Relaxed point defects in Zn2In2S5 (R3m)

Each is one defect in a periodic cell, named by the atoms that it adds and removes. Nearby atoms may have rearranged, and its site needn't be the most stable one. Unless it was free, the lattice is the bulk crystal's, which may come from another functional.

S in place of one In atom (In13S36Zn14, charge +1), loosely relaxed in r2SCAN+rVV10:
63
Lattice="-9.6607 3.3466 0 -1.9321 10.0397 0 -1.9321 -1.1155 -15.1639" pbc="T T T"
Zn -9.692 5.556 -15.159
Zn -3.856 2.234 -15.065
Zn -7.729 2.278 -15.143
Zn -5.766 5.589 -15.143
Zn -11.555 8.892 -15.143
Zn -3.921 8.902 -15.11
Zn -7.715 8.952 -15.14
S -11.591 11.147 -14.359
S -5.82 1.142 -14.281
S -11.604 4.439 -14.264
S -7.734 4.488 -14.31
S -3.839 4.472 -14.273
S -9.646 7.789 -14.309
S -5.824 7.803 -14.237
In -11.579 11.143 -11.877
In -1.935 1.125 -11.775
In -5.824 1.155 -11.795
In -7.766 4.454 -11.828
In -3.853 4.458 -11.784
In -9.689 7.809 -11.828
In -5.809 7.816 -11.713
S -7.77 2.239 -10.765
S -3.875 2.228 -10.752
S -5.819 5.539 -10.803
S -9.661 5.598 -10.759
S -11.592 8.948 -10.768
S -3.817 8.918 -10.804
S -7.778 8.955 -10.801
S -5.78 7.816 -8.274
S -5.787 1.121 -7.997
S -1.926 1.124 -8.029
S -7.705 4.452 -8.004
S -3.838 4.471 -8.03
S -9.65 7.789 -8.009
S -11.574 11.154 -7.987
Zn -5.77 5.618 -7.613
Zn -7.688 8.905 -7.614
Zn -3.871 8.916 -7.593
Zn -7.711 2.233 -7.375
Zn -3.847 2.246 -7.413
Zn -9.633 5.559 -7.412
Zn -11.568 8.923 -7.411
S -5.793 5.873 -5.068
S -7.483 8.789 -5.067
S -4.093 8.811 -5.055
S -7.72 2.225 -4.905
S -3.882 2.345 -4.944
S -9.717 5.485 -4.943
S -1.826 5.552 -4.942
S -5.801 7.812 -4.184
In -2.027 1.139 -3.571
In -7.819 4.463 -3.561
In -3.775 4.537 -3.564
In -9.629 7.702 -3.578
In -11.56 11.074 -3.57
In -7.664 11.228 -3.572
S -9.745 3.274 -2.192
S -5.801 3.455 -2.219
S -7.741 6.648 -2.213
S -3.82 6.696 -2.202
S -9.562 9.993 -2.22
S -5.815 10.083 -2.2
S -1.918 3.344 -2.131

Zn in place of one S atom (In14S34Zn15, charge +2), loosely relaxed in r2SCAN+rVV10:
63
Lattice="-9.6607 3.3466 0 -1.9321 10.0397 0 -1.9321 -1.1155 -15.1639" pbc="T T T"
Zn -3.972 2.097 -15.141
Zn -10.957 2.439 -15.117
Zn -5.94 4.885 -15.126
Zn -9.481 5.564 -15.129
Zn -11.696 9.073 -15.132
Zn -8.244 9.376 -15.13
Zn -7.746 2.193 -14.937
S -3.834 4.379 -14.387
S -11.56 4.54 -14.416
S -9.753 7.818 -14.41
S -5.786 1.201 -14.087
S -7.827 4.394 -14.099
S -11.538 11.076 -14.078
In -5.809 7.836 -13.118
In -11.533 4.378 -11.938
In -3.983 4.463 -11.898
In -9.625 7.923 -11.931
S -7.748 2.232 -11.362
S -5.775 5.929 -11.264
S -7.463 8.707 -11.226
S -4.201 8.808 -11.238
S -3.74 2.267 -10.893
S -9.767 5.679 -10.894
S -11.625 8.805 -10.876
In -5.806 0.981 -10.449
In -7.626 4.537 -10.441
In -11.738 11.231 -10.42
S -1.893 1.069 -8.087
S -3.877 4.458 -8.123
S -9.63 7.835 -8.076
S -5.773 7.824 -8.051
S -5.786 1.07 -7.97
S -7.677 4.507 -7.963
S -11.632 11.167 -7.943
Zn -3.724 2.279 -7.485
Zn -7.717 2.244 -7.376
Zn -9.758 5.656 -7.419
Zn -5.62 5.678 -7.366
Zn -11.593 8.785 -7.421
Zn -7.698 8.763 -7.326
Zn -3.99 8.995 -7.283
S -3.902 2.134 -5.029
S -7.771 2.299 -5.006
S -9.602 5.562 -4.978
S -5.721 5.587 -4.96
S -1.966 5.573 -4.976
S -3.849 8.914 -4.874
S -7.723 8.983 -4.934
In -1.912 1.174 -3.718
In -3.867 4.329 -3.745
In -7.643 4.509 -3.658
In -9.669 7.811 -3.667
In -5.846 7.799 -3.662
In -11.552 11.116 -3.658
In -7.805 11.224 -3.674
S -1.958 3.354 -2.251
S -5.802 3.336 -2.164
S -7.739 6.686 -2.228
S -9.65 10.05 -2.233
S -9.767 3.274 -2.062
S -5.645 9.987 -2.053
S -3.881 6.873 -2.028
Zn -3.86 8.94 -0.831

Zn in place of one S atom (In14S34Zn15, charge -2), loosely relaxed in r2SCAN+rVV10:
63
Lattice="-9.6607 3.3466 0 -1.9321 10.0397 0 -1.9321 -1.1155 -15.1639" pbc="T T T"
Zn -7.686 2.219 -15.145
Zn -3.78 2.174 -15.066
Zn -9.735 5.463 -15.091
Zn -5.777 5.615 -15.09
Zn -11.605 8.912 -15.147
Zn -7.688 8.899 -15.078
Zn -3.876 8.92 -15.142
S -11.546 11.13 -14.487
S -9.687 7.758 -14.407
S -5.777 1.109 -14.336
S -7.723 4.45 -14.337
S -3.857 4.457 -14.318
S -5.789 7.801 -14.323
S -11.597 4.386 -14.207
In -12.02 11.408 -11.973
In -9.702 7.888 -11.919
In -5.693 1.108 -11.779
In -7.773 4.409 -11.82
In -3.854 4.517 -11.778
In -5.246 7.822 -11.658
In -11.326 3.927 -11.436
S -7.633 8.825 -11.097
S -7.758 2.109 -11.023
S -3.681 2.234 -11.047
S -9.594 5.707 -10.87
S -11.571 9.078 -10.947
S -5.854 5.481 -10.815
Zn -5.013 9.506 -9.452
S -5.779 1.11 -8.119
S -7.738 4.458 -8.061
S -3.841 4.46 -8.087
S -9.67 7.824 -8.067
S -11.62 11.171 -8.109
S -1.968 1.042 -7.923
S -5.759 7.894 -7.893
Zn -7.726 2.223 -7.506
Zn -5.778 5.511 -7.487
Zn -9.607 5.622 -7.454
Zn -11.585 8.935 -7.458
Zn -3.914 2.273 -7.409
Zn -7.805 8.971 -7.387
Zn -3.705 8.862 -7.116
S -7.734 2.215 -5.015
S -3.855 2.233 -4.975
S -9.693 5.576 -5.004
S -5.804 5.615 -5.014
S -1.95 5.588 -4.99
S -7.725 8.923 -4.965
S -3.868 8.918 -4.843
In -7.733 4.459 -3.714
In -3.881 4.475 -3.675
In -9.679 7.799 -3.68
In -7.734 11.166 -3.664
In -1.94 1.146 -3.58
In -5.833 7.79 -3.578
In -11.573 11.139 -3.607
S -9.647 3.36 -2.236
S -5.79 3.361 -2.247
S -1.932 3.364 -2.182
S -7.759 6.657 -2.2
S -3.876 6.668 -2.185
S -9.662 10.011 -2.238
S -5.827 10.049 -2.183

Zn in place of one S atom (In14S34Zn15, charge -4), loosely relaxed in r2SCAN+rVV10:
63
Lattice="-9.6607 3.3466 0 -1.9321 10.0397 0 -1.9321 -1.1155 -15.1639" pbc="T T T"
Zn -7.732 2.256 -15.064
Zn -3.849 2.312 -15.054
Zn -5.754 5.605 -15.08
Zn -9.631 5.756 -15.056
Zn -7.83 8.956 -15.051
Zn -11.535 8.985 -14.989
S -5.799 7.885 -14.7
S -11.555 4.554 -14.537
S -11.591 11.235 -14.483
S -7.714 4.516 -14.361
S -5.768 1.164 -14.33
S -3.861 4.513 -14.231
S -9.668 7.877 -14.222
In -4.264 7.654 -12.527
In -2.095 0.385 -11.936
In -7.775 4.374 -11.765
In -5.725 1.058 -11.684
In -3.843 4.59 -11.496
S -7.486 8.702 -11.26
S -7.869 2.03 -11.227
S -11.504 9.245 -11.184
S -9.852 5.387 -11.074
S -5.923 5.756 -11.066
S -3.683 2.233 -11.028
In -9.661 7.784 -10.596
In -12.335 11.819 -10.17
Zn -5.462 8.256 -10.085
S -5.779 1.094 -8.177
S -3.854 4.434 -8.17
S -7.718 4.424 -8.125
S -1.925 1.037 -8.047
S -9.649 7.769 -7.999
S -5.838 7.788 -7.832
S -11.57 11.143 -7.761
Zn -3.841 2.192 -7.5
Zn -7.603 2.253 -7.413
Zn -9.645 5.443 -7.417
Zn -5.79 5.46 -7.442
Zn -11.648 8.849 -7.391
Zn -7.754 9.019 -7.333
Zn -3.897 8.956 -7.202
S -3.868 2.248 -5.059
S -7.688 2.236 -5.01
S -9.646 5.638 -5.03
S -5.769 5.614 -5.036
S -1.915 5.577 -5.015
S -7.741 8.96 -4.98
S -3.875 8.931 -4.899
In -1.949 1.19 -3.672
In -7.687 4.496 -3.718
In -3.863 4.464 -3.683
In -9.653 7.834 -3.607
In -5.805 7.831 -3.586
In -11.555 11.143 -3.627
In -7.726 11.192 -3.619
S -9.633 3.412 -2.377
S -5.766 3.396 -2.243
S -1.943 3.389 -2.225
S -7.698 6.714 -2.233
S -3.844 6.658 -2.242
S -9.671 10.032 -2.2
S -5.821 10.108 -2.236
Zn -9.577 3.448 -0.112

Zn in place of one S atom (In14S34Zn15, charge -1, atomic moments summing to 0.6 μB), loosely relaxed in r2SCAN+rVV10:
63
Lattice="-9.6607 3.3466 0 -1.9321 10.0397 0 -1.9321 -1.1155 -15.1639" pbc="T T T"
Zn -7.73 2.233 -15.145
Zn -3.8 2.196 -15.087
Zn -9.694 5.472 -15.118
Zn -5.792 5.618 -15.069
Zn -11.603 8.923 -15.143
Zn -7.658 8.893 -15.086
Zn -13.503 12.24 -15.142
S -5.79 1.113 -14.369
S -9.673 7.764 -14.422
S -11.55 11.125 -14.388
S -11.593 4.395 -14.259
S -7.725 4.457 -14.285
S -3.859 4.454 -14.311
S -5.757 7.815 -14.246
In -9.785 7.893 -11.957
In -5.741 1.106 -11.864
In -7.749 4.522 -11.752
In -3.858 4.49 -11.786
In -11.889 11.502 -11.846
In -11.362 3.956 -11.645
In -5.402 7.995 -11.589
S -3.71 2.177 -11.034
S -7.784 8.871 -11.027
S -7.681 2.218 -10.933
S -9.691 5.708 -10.878
S -11.627 9.122 -10.939
S -5.787 5.601 -10.826
Zn -5.121 9.597 -9.384
S -5.748 1.064 -8.113
S -7.719 4.429 -8.113
S -3.827 4.421 -8.11
S -9.664 7.802 -8.065
S -11.593 11.145 -8.141
S -1.961 0.999 -7.993
S -5.75 7.862 -7.921
Zn -7.701 2.194 -7.506
Zn -5.762 5.462 -7.487
Zn -9.552 5.609 -7.452
Zn -11.585 8.914 -7.456
Zn -3.908 2.247 -7.386
Zn -7.795 8.931 -7.36
Zn -3.685 8.817 -7.142
S -7.723 2.2 -5.028
S -3.85 2.215 -4.971
S -9.688 5.548 -5.022
S -5.789 5.591 -5.023
S -1.945 5.577 -4.995
S -7.717 8.906 -4.956
S -3.858 8.899 -4.864
In -7.725 4.438 -3.726
In -3.869 4.464 -3.673
In -9.676 7.785 -3.693
In -7.734 11.154 -3.66
In -1.931 1.121 -3.586
In -5.817 7.77 -3.582
In -11.565 11.127 -3.614
S -9.639 3.339 -2.231
S -1.921 3.348 -2.192
S -5.792 3.354 -2.242
S -7.754 6.638 -2.219
S -3.868 6.668 -2.167
S -9.66 10.009 -2.229
S -5.805 10.027 -2.183

Zn in place of one S atom (In14S34Zn15, charge -3, atomic moments summing to 0.6 μB), loosely relaxed in r2SCAN+rVV10:
63
Lattice="-9.6607 3.3466 0 -1.9321 10.0397 0 -1.9321 -1.1155 -15.1639" pbc="T T T"
Zn -7.769 2.248 -15.052
Zn -3.909 2.314 -15.058
Zn -5.763 5.601 -15.086
Zn -9.638 5.796 -15.071
Zn -11.548 8.992 -14.999
Zn -7.854 8.982 -15.05
S -5.811 7.891 -14.72
S -11.574 4.572 -14.585
S -7.739 4.523 -14.359
S -11.654 11.243 -14.437
S -5.804 1.174 -14.267
S -3.869 4.507 -14.223
S -9.68 7.899 -14.201
In -4.318 7.724 -12.565
In -1.86 0.487 -12.053
In -7.779 4.407 -11.786
In -5.766 1.094 -11.606
In -3.752 4.481 -11.521
S -7.383 8.719 -11.281
S -7.936 2.074 -11.179
S -11.534 9.322 -11.233
S -9.791 5.544 -11.085
S -5.845 5.655 -11.066
S -3.612 2.113 -11.033
In -9.617 7.943 -10.578
In -12.426 11.844 -10.078
Zn -5.494 7.932 -10.045
S -5.779 1.087 -8.206
S -3.847 4.416 -8.203
S -1.92 1.022 -8.058
S -7.716 4.425 -8.137
S -9.651 7.783 -8.022
S -5.831 7.752 -7.806
S -11.568 11.134 -7.744
Zn -3.838 2.184 -7.499
Zn -7.599 2.255 -7.417
Zn -9.643 5.438 -7.422
Zn -5.78 5.403 -7.4
Zn -11.666 8.836 -7.376
Zn -7.752 9.022 -7.328
Zn -3.897 8.958 -7.171
S -3.873 2.247 -5.065
S -7.683 2.227 -5.02
S -9.648 5.644 -5.04
S -5.76 5.606 -5.02
S -1.923 5.565 -5.012
S -7.737 8.961 -4.984
S -3.883 8.927 -4.886
In -1.955 1.194 -3.684
In -7.686 4.49 -3.736
In -3.868 4.451 -3.664
In -9.653 7.835 -3.612
In -5.807 7.835 -3.568
In -11.552 11.134 -3.64
In -7.726 11.192 -3.618
S -9.632 3.41 -2.409
S -5.788 3.386 -2.223
S -1.949 3.383 -2.221
S -7.703 6.714 -2.237
S -3.842 6.653 -2.238
S -9.673 10.036 -2.197
S -5.823 10.117 -2.228
Zn -9.594 3.455 -0.164

Zn in place of one In atom (In13S35Zn15, charge -1), loosely relaxed in r2SCAN+rVV10:
63
Lattice="-9.6607 3.3466 0 -1.9321 10.0397 0 -1.9321 -1.1155 -15.1639" pbc="T T T"
Zn -7.738 2.237 -15.126
Zn -3.868 2.244 -15.125
Zn -9.663 5.563 -15.13
Zn -5.805 5.772 -15.097
Zn -7.572 8.839 -15.096
Zn -4.03 8.823 -15.105
Zn -11.586 8.929 -15.131
S -5.802 1.105 -14.33
S -11.607 4.444 -14.336
S -7.723 4.471 -14.319
S -3.878 4.482 -14.336
S -9.656 7.804 -14.337
S -11.608 11.158 -14.321
S -5.804 7.814 -14.07
In -2.003 1.063 -11.859
In -3.887 4.545 -11.865
In -9.586 7.778 -11.867
In -5.769 1.081 -11.847
In -7.724 4.504 -11.829
In -11.641 11.141 -11.837
S -7.73 2.227 -10.885
S -3.874 2.28 -10.85
S -11.555 8.896 -10.854
S -3.887 8.908 -10.867
S -9.708 5.555 -10.846
S -5.807 5.589 -10.849
S -7.74 8.933 -10.833
Zn -5.822 7.811 -10.167
S -5.778 1.136 -8.057
S -1.933 1.129 -8.063
S -7.743 4.46 -8.062
S -3.837 4.456 -8.062
S -9.667 7.789 -8.052
S -11.568 11.133 -8.071
S -5.793 7.805 -7.901
Zn -7.717 2.234 -7.449
Zn -3.846 2.243 -7.414
Zn -5.783 5.455 -7.406
Zn -9.661 5.573 -7.415
Zn -11.576 8.916 -7.42
Zn -7.824 8.986 -7.406
Zn -3.741 8.978 -7.419
S -7.726 2.233 -4.974
S -3.858 2.232 -4.962
S -9.662 5.57 -4.968
S -5.788 5.582 -4.963
S -1.929 5.582 -4.963
S -7.716 8.925 -4.966
S -3.862 8.922 -4.979
In -7.729 4.458 -3.665
In -3.856 4.46 -3.654
In -9.66 7.806 -3.671
In -11.594 11.159 -3.656
In -7.727 11.159 -3.66
In -1.933 1.105 -3.645
In -5.784 7.812 -3.632
S -9.666 3.336 -2.186
S -5.797 3.349 -2.201
S -1.928 3.347 -2.197
S -7.732 6.688 -2.203
S -3.865 6.696 -2.18
S -9.653 10.035 -2.205
S -5.795 10.036 -2.179

In in place of one S atom (In15S34Zn14, charge +1), relaxed in r2SCAN+rVV10:
63
Lattice="-9.6607 3.3466 0 -1.9321 10.0397 0 -1.9321 -1.1155 -15.1639" pbc="T T T"
Zn -7.725 2.217 -15.137
Zn -3.902 2.163 -15.145
Zn -9.71 5.599 -15.125
Zn -5.816 5.649 -15.096
Zn -7.711 8.947 -15.083
Zn -11.552 8.952 -15.147
S -3.858 4.443 -14.468
S -7.758 4.466 -14.358
S -11.628 11.18 -14.391
S -11.62 4.484 -14.334
S -9.657 7.83 -14.28
S -5.819 1.124 -14.228
S -5.775 7.832 -14.229
In -3.748 4.285 -12.039
In -12.033 11.609 -11.953
In -7.813 4.341 -11.879
In -11.342 4.111 -11.799
In -9.588 7.899 -11.767
In -5.757 1.088 -11.68
In -5.398 7.676 -11.673
S -11.666 9.15 -11.147
S -5.764 5.23 -10.995
S -7.854 2.095 -10.895
S -3.632 2.091 -10.932
S -7.505 8.818 -10.855
S -9.606 5.644 -10.846
In -3.904 6.803 -9.218
S -1.92 1.138 -8.162
S -5.816 1.18 -8.204
S -9.689 7.856 -8.162
S -7.76 4.541 -8.112
S -3.881 4.608 -7.973
S -11.673 11.204 -7.957
S -5.772 7.831 -7.876
Zn -3.859 2.127 -7.451
Zn -7.61 2.385 -7.428
Zn -9.68 5.641 -7.422
Zn -7.875 9.054 -7.437
Zn -5.95 5.543 -7.186
Zn -11.475 8.899 -7.226
Zn -3.88 9.141 -7.17
S -7.757 2.247 -5.032
S -3.876 2.282 -5.042
S -9.674 5.622 -5.013
S -7.714 8.953 -5.022
S -5.809 5.616 -4.885
S -1.943 5.61 -4.912
S -3.881 8.959 -4.886
In -1.952 1.176 -3.669
In -7.764 4.473 -3.675
In -9.646 7.83 -3.671
In -7.733 11.183 -3.719
In -3.884 4.468 -3.603
In -5.827 7.862 -3.57
In -11.58 11.187 -3.601
S -5.814 3.339 -2.225
S -9.678 3.388 -2.24
S -1.952 3.35 -2.227
S -7.759 6.72 -2.209
S -3.876 6.725 -2.181
S -9.63 10.061 -2.234
S -5.813 10.096 -2.184
Zn -0.025 0.037 -0.003

In in place of one S atom (In15S34Zn14, charge +3), loosely relaxed in r2SCAN+rVV10:
63
Lattice="-9.6607 3.3466 0 -1.9321 10.0397 0 -1.9321 -1.1155 -15.1639" pbc="T T T"
Zn -10.938 2.772 -15.15
Zn -9.786 5.613 -15.158
Zn -8.369 9.47 -15.151
Zn -7.618 2.149 -15.136
Zn -3.816 2.181 -14.976
S -7.813 4.411 -14.428
S -9.771 7.84 -14.413
S -11.545 11.087 -14.414
S -5.806 1.24 -14.082
S -3.822 4.377 -14.068
S -11.537 4.59 -14.08
In -5.76 7.975 -12.826
In -7.579 4.399 -11.959
In -9.75 7.754 -11.935
In -11.602 11.175 -11.946
S -3.859 2.227 -11.387
S -5.837 5.897 -11.226
S -7.588 8.706 -11.235
S -4.051 8.715 -11.128
S -9.487 5.572 -10.919
S -7.866 2.302 -10.793
S -11.447 9.032 -10.789
In -5.793 0.986 -10.452
In -1.92 1.028 -10.405
In -3.952 4.528 -10.442
S -7.676 4.478 -8.112
S -9.658 7.815 -8.092
S -5.776 7.848 -8.085
S -11.642 11.169 -8.061
S -3.873 4.47 -7.969
S -7.76 11.112 -7.977
S -1.9 1.084 -7.933
Zn -7.865 2.315 -7.461
Zn -3.87 2.206 -7.387
Zn -9.506 5.65 -7.438
Zn -5.886 5.691 -7.43
Zn -7.715 8.77 -7.393
Zn -11.459 9.002 -7.399
Zn -3.881 8.783 -7.285
S -3.871 2.117 -5.011
S -7.806 2.295 -5.031
S -1.971 5.52 -4.978
S -9.652 5.571 -4.992
S -5.665 5.601 -5
S -7.758 8.961 -4.969
S -3.862 8.95 -4.849
In -7.633 4.539 -3.817
In -7.859 11.206 -3.777
In -3.844 4.31 -3.727
In -5.868 7.806 -3.724
In -11.564 11.081 -3.736
In -1.885 1.191 -3.626
In -9.684 7.791 -3.626
S -5.813 3.321 -2.269
S -7.723 6.661 -2.263
S -9.671 10.053 -2.254
S -1.967 3.354 -2.164
S -9.735 3.298 -2.041
S -3.869 6.84 -2.037
S -5.694 9.99 -2.034
In -3.851 8.944 -0.613
Zn -3.74 5.842 -0.022
Zn -9.91 9.917 -0.002

In in place of one S atom (In15S34Zn14, charge -1), relaxed in r2SCAN+rVV10:
63
Lattice="-9.6607 3.3466 0 -1.9321 10.0397 0 -1.9321 -1.1155 -15.1639" pbc="T T T"
Zn -3.846 2.148 -15.112
Zn -7.76 2.18 -15.1
Zn -9.659 5.501 -15.124
Zn -5.848 5.606 -15.084
Zn -11.579 8.941 -15.137
Zn -7.646 8.902 -15.124
Zn -3.854 8.885 -15.131
S -11.588 4.43 -14.36
S -3.875 4.427 -14.448
S -9.629 7.769 -14.429
S -5.799 1.081 -14.294
S -7.742 4.406 -14.293
S -5.779 7.795 -14.284
S -11.596 11.116 -14.319
In -3.872 4.451 -11.976
In -9.675 7.688 -11.952
In -1.957 0.522 -11.812
In -5.734 1.056 -11.771
In -7.787 4.383 -11.732
In -11.869 11.56 -11.716
In -5.575 8.267 -11.633
S -5.826 5.675 -11.159
S -11.561 8.998 -11.18
S -3.754 2.239 -10.977
S -9.799 5.485 -10.948
S -7.652 2.143 -10.801
S -7.9 8.87 -10.793
In -3.86 7.066 -9.413
S -5.774 1.183 -8.096
S -1.921 1.15 -8.134
S -7.729 4.539 -8.113
S -3.863 4.669 -8.08
S -9.672 7.84 -8.067
S -5.767 7.862 -7.833
S -11.626 11.211 -7.827
Zn -3.836 2.265 -7.503
Zn -7.627 2.359 -7.45
Zn -9.657 5.62 -7.434
Zn -7.829 9.038 -7.42
Zn -5.881 5.57 -7.265
Zn -11.5 8.909 -7.257
Zn -3.873 9.143 -7.157
S -7.731 2.24 -5.01
S -3.845 2.283 -5.035
S -9.655 5.584 -5
S -7.71 8.932 -4.989
S -5.788 5.582 -4.92
S -1.938 5.587 -4.91
S -3.859 8.947 -4.868
In -7.736 4.45 -3.661
In -9.64 7.803 -3.666
In -7.711 11.18 -3.718
In -1.932 1.162 -3.647
In -3.87 4.449 -3.602
In -5.811 7.823 -3.593
In -11.559 11.163 -3.595
S -5.795 3.327 -2.202
S -1.929 3.338 -2.206
S -9.65 3.354 -2.221
S -7.732 6.677 -2.218
S -3.878 6.694 -2.188
S -9.623 10.033 -2.234
S -5.805 10.08 -2.216

In in place of one S atom (In15S34Zn14, charge -3), relaxed in r2SCAN+rVV10:
63
Lattice="-9.6607 3.3466 0 -1.9321 10.0397 0 -1.9321 -1.1155 -15.1639" pbc="T T T"
Zn -3.758 2.072 -15.053
Zn -7.704 2.186 -15.12
Zn -5.839 5.483 -15.102
Zn -11.582 8.848 -15.086
Zn -7.78 8.881 -15.118
Zn -9.735 5.422 -15.019
S -5.833 7.747 -14.617
S -11.569 11.092 -14.562
S -3.879 4.38 -14.407
S -9.665 7.712 -14.352
S -5.793 1.058 -14.319
S -11.596 4.329 -14.251
S -7.729 4.371 -14.291
In -5.334 8.399 -12.102
In -12.074 11.783 -12.058
In -3.892 4.512 -11.871
In -9.722 7.692 -11.755
In -5.724 1.043 -11.738
In -7.733 4.37 -11.624
S -11.58 9.142 -11.261
S -3.705 2.227 -11.151
S -9.896 5.348 -11.241
S -5.84 5.813 -11.218
S -7.699 8.769 -10.995
S -7.758 2.041 -10.945
In -2.06 0.271 -10.216
In -3.885 7.263 -9.581
S -7.714 4.537 -8.152
S -5.762 1.189 -8.128
S -3.866 4.627 -8.105
S -9.67 7.886 -8.149
S -1.907 1.251 -7.785
S -5.794 7.887 -7.772
S -11.604 11.231 -7.779
Zn -7.637 2.338 -7.468
Zn -3.932 2.385 -7.44
Zn -9.527 5.726 -7.404
Zn -7.812 9.043 -7.435
Zn -5.844 5.587 -7.325
Zn -11.538 8.924 -7.324
Zn -3.866 9.057 -7.094
S -7.706 2.255 -5.023
S -3.845 2.278 -5.018
S -9.622 5.618 -4.995
S -5.788 5.602 -4.963
S -1.916 5.572 -4.958
S -7.729 8.938 -4.998
S -3.87 8.947 -4.827
In -7.704 4.476 -3.657
In -7.725 11.176 -3.703
In -1.922 1.183 -3.625
In -3.858 4.463 -3.631
In -9.634 7.809 -3.627
In -5.834 7.819 -3.573
In -11.542 11.144 -3.625
S -9.631 3.361 -2.299
S -5.769 3.344 -2.239
S -1.925 3.344 -2.191
S -7.721 6.678 -2.176
S -3.859 6.659 -2.23
S -9.637 10.012 -2.225
S -5.843 10.095 -2.239
Zn -9.652 3.364 -0.036

In in place of one S atom (In15S34Zn14, charge -2, atomic moments summing to 0.6 μB), relaxed in r2SCAN+rVV10:
63
Lattice="-9.6607 3.3466 0 -1.9321 10.0397 0 -1.9321 -1.1155 -15.1639" pbc="T T T"
Zn -3.746 2.067 -15.058
Zn -7.672 2.224 -15.137
Zn -5.826 5.521 -15.097
Zn -11.545 8.827 -15.125
Zn -7.775 8.891 -15.115
Zn -9.737 5.417 -15.029
S -11.542 11.093 -14.621
S -5.815 7.785 -14.546
S -3.861 4.396 -14.419
S -5.798 1.074 -14.317
S -7.717 4.394 -14.287
S -9.646 7.708 -14.338
S -11.59 4.33 -14.224
In -12.075 11.461 -12.151
In -5.234 8.322 -12.064
In -3.886 4.497 -11.908
In -5.839 1.068 -11.756
In -9.634 7.667 -11.758
In -7.758 4.383 -11.641
S -9.925 5.336 -11.22
S -5.827 5.785 -11.175
S -11.547 9.038 -11.166
S -3.811 2.226 -11.135
S -7.925 2.036 -10.967
S -7.603 8.794 -11.019
In -2.158 0.32 -10.198
In -3.866 7.148 -9.485
S -5.787 1.207 -8.169
S -7.706 4.558 -8.178
S -9.654 7.896 -8.176
S -3.86 4.643 -8.078
S -1.925 1.253 -7.807
S -5.792 7.914 -7.789
S -11.601 11.251 -7.788
Zn -7.634 2.377 -7.451
Zn -3.968 2.382 -7.426
Zn -9.525 5.733 -7.417
Zn -7.814 9.07 -7.426
Zn -5.854 5.614 -7.311
Zn -11.506 8.93 -7.311
Zn -3.865 9.065 -7.081
S -7.705 2.267 -5.026
S -3.847 2.285 -5.019
S -9.629 5.621 -5.014
S -5.788 5.617 -4.959
S -1.915 5.581 -4.954
S -7.724 8.949 -5.004
S -3.872 8.958 -4.824
In -7.708 4.488 -3.666
In -7.718 11.183 -3.704
In -1.922 1.191 -3.623
In -3.858 4.476 -3.627
In -9.632 7.809 -3.64
In -5.836 7.829 -3.568
In -11.543 11.155 -3.629
S -9.63 3.37 -2.3
S -5.769 3.358 -2.25
S -1.925 3.353 -2.191
S -7.728 6.686 -2.178
S -3.857 6.684 -2.217
S -9.629 10.014 -2.242
S -5.835 10.097 -2.227
Zn -9.651 3.386 -0.045

In in place of one Zn atom (In15S35Zn13, charge +1), loosely relaxed in r2SCAN+rVV10:
63
Lattice="-9.6607 3.3466 0 -1.9321 10.0397 0 -1.9321 -1.1155 -15.1639" pbc="T T T"
In -3.87 8.928 -14.937
S -5.768 1.098 -14.545
S -7.762 4.438 -14.533
S -3.872 4.504 -14.538
S -9.665 7.81 -14.546
S -11.606 4.59 -14.121
S -5.909 7.745 -14.118
S -11.485 11.106 -14.124
In -5.682 1.04 -12.123
In -7.852 4.401 -12.104
In -3.858 4.599 -12.112
In -9.657 7.808 -12.127
S -3.871 8.924 -11.422
S -7.545 2.258 -10.992
S -3.997 2.38 -10.978
S -5.861 5.418 -10.993
S -9.51 5.691 -10.893
S -11.57 8.725 -10.891
S -7.92 9.019 -10.877
In -1.957 1.155 -10.392
In -5.835 7.789 -10.38
In -11.559 11.145 -10.398
S -7.74 4.458 -8.156
S -3.864 4.469 -8.153
S -5.791 1.103 -8.138
S -9.657 7.797 -8.111
S -11.578 11.132 -7.955
S -1.93 1.134 -7.95
S -5.824 7.796 -7.941
Zn -7.585 2.315 -7.406
Zn -4.009 2.318 -7.395
Zn -5.798 5.401 -7.397
Zn -9.492 5.655 -7.352
Zn -11.594 8.727 -7.36
Zn -3.858 8.919 -7.315
Zn -7.888 9.018 -7.346
S -7.753 2.241 -5.042
S -3.859 2.239 -5.035
S -9.673 5.558 -5.016
S -5.789 5.596 -5.038
S -1.931 5.589 -5.018
S -7.718 8.922 -5.012
S -3.848 8.938 -5.01
In -1.948 1.136 -3.676
In -7.714 4.468 -3.728
In -3.869 4.467 -3.71
In -9.663 7.803 -3.713
In -5.797 7.807 -3.679
In -11.579 11.147 -3.678
In -7.739 11.171 -3.733
S -5.803 3.341 -2.3
S -1.928 3.36 -2.286
S -7.747 6.682 -2.296
S -3.871 6.704 -2.286
S -5.793 10.036 -2.297
S -9.649 10.053 -2.293
S -9.663 3.35 -2.245
Zn -7.865 6.627 -0.05
Zn -5.668 9.954 -0.052
Zn -5.89 3.251 -0.049
Zn -1.801 3.319 -0.039
Zn -3.908 6.825 -0.034
Zn -9.654 10.203 -0.048
